Relaxed crystal structures

Ba2La2Cu2Ti2O11 (P4/mmm), relaxed in r2SCAN+U:
{"group": "P4/mmm", "cell": {"a": 3.934, "c": 15.902}, "sites": [["Ba", "2g", 0, 0, 0.2662], ["La", "1a", 0, 0, 0], ["La", "1b", 0, 0, 0.5], ["Cu", "2h", 0.5, 0.5, 0.3883], ["Ti", "2h", 0.5, 0.5, 0.1272], ["O", "1c", 0.5, 0.5, 0], ["O", "2h", 0.5, 0.5, 0.2429], ["O", "4i", 0, 0.5, 0.115], ["O", "4i", 0, 0.5, 0.4008]]}

Tl2CuAsO4 (P21), relaxed in r2SCAN+U:
{"group": "P2_1", "cell": {"a": 5.849, "b": 5.414, "c": 8.772, "beta": 97.43}, "sites": [["Tl", "2a", 0.2332, 0, 0.1896], ["Tl", "2a", 0.269, 0.4814, 0.5074], ["Cu", "2a", 0.3073, 0.4545, 0.9862], ["As", "2a", 0.2486, 1.0028, 0.7821], ["O", "2a", 0.1315, 0.832, 0.9139], ["O", "2a", 0.1521, 0.9143, 0.6004], ["O", "2a", 0.1768, 0.3095, 0.7957], ["O", "2a", 0.4574, 0.4919, 0.1898]]}
